Relaxed point defects in SnAs2O7 (P21)

Each is one defect in a periodic cell, named by the atoms that it adds and removes. Nearby atoms may have rearranged, and its site needn't be the most stable one. Unless it was free, the lattice is the bulk crystal's, which may come from another functional.

One O vacancy (As16O55Sn8), relaxed in r2SCAN:
79
Lattice="-7.7991 0 -7.1405 2.3317 -8.2751 -7.0638 3.1356 0 21.2682" pbc="T T T"
O -4.338 -3.548 -7.838
O -6.788 -2.311 -7.469
As 0.319 -7.739 -7.142
As -5.796 -3.558 -7.01
O -3.722 -6.471 -6.792
O -1.081 -7.782 -6.227
Sn -2.172 -6.23 -5.49
O -5.399 -3.155 -5.352
O -3.164 -4.641 -4.662
O 1.995 -7.658 -4.281
O -3.092 -7.616 -4.308
O -0.643 -5.71 -4.22
As 0.355 -4.363 -4.232
As -4.748 -4.338 -4.229
O -2.112 -1.614 -2.89
As -3.049 -0.223 -2.885
O -4.712 -3.519 -2.791
O 0.373 -3.523 -2.796
O -4.648 -0.541 -2.509
O -2.423 -7.298 -1.729
O 2.616 -7.331 -1.693
Sn -5.623 -2.11 -1.641
Sn -0.554 -2.115 -1.646
O -1.627 -3.668 -0.884
O -4.053 -2.337 -0.358
As -2.001 -7.718 -0.073
O -1.349 -0.993 -0.111
As 3.052 -7.721 -0.041
O -3.716 -5.107 0.039
As -3.029 -3.59 0.026
O 1.358 -5.09 0.123
O -0.968 -6.48 0.331
O -3.401 -7.805 0.827
O 1.663 -7.791 0.883
Sn 0.571 -6.257 1.65
O -2.603 -3.194 1.683
O -0.42 -4.683 2.486
O -0.292 -7.677 2.804
O -2.972 -5.746 2.819
As -2.025 -4.366 2.84
O 2.11 -5.723 2.907
O -4.452 -1.569 4.173
O 0.631 -1.603 4.23
As -5.377 -0.175 4.188
As -0.315 -0.22 4.211
O -2.031 -3.535 4.277
O -1.915 -0.541 4.585
Sn -2.896 -2.111 5.431
O 0.274 -7.343 5.451
O 1.091 -3.658 6.246
O -4.056 -3.62 6.152
O -1.342 -2.349 6.73
O -3.663 -0.968 6.952
O 1.411 -0.963 7.018
As 0.864 -7.983 7.092
O -1.017 -5.107 7.144
As -0.321 -3.6 7.135
O 1.724 -6.546 7.457
O -0.599 -7.864 7.98
Sn -1.703 -6.322 8.642
Sn 3.276 -6.255 8.686
O 0.096 -3.197 8.8
O -2.73 -4.722 9.496
O 2.327 -4.662 9.557
O 2.422 -7.68 9.88
As 0.727 -4.369 9.926
O -0.224 -5.74 9.971
As -2.644 -0.162 11.347
O 0.749 -3.54 11.375
O -1.714 -1.587 11.366
O -4.252 -0.546 11.628
O 0.819 -0.497 11.742
O 3.02 -7.334 12.473
Sn -0.125 -2.135 12.479
O 1.328 -2.284 13.898
O 1.701 -5.059 14.263
As 2.388 -3.542 14.262
O 4.496 -6.508 14.516
O 2.868 -3.17 15.901
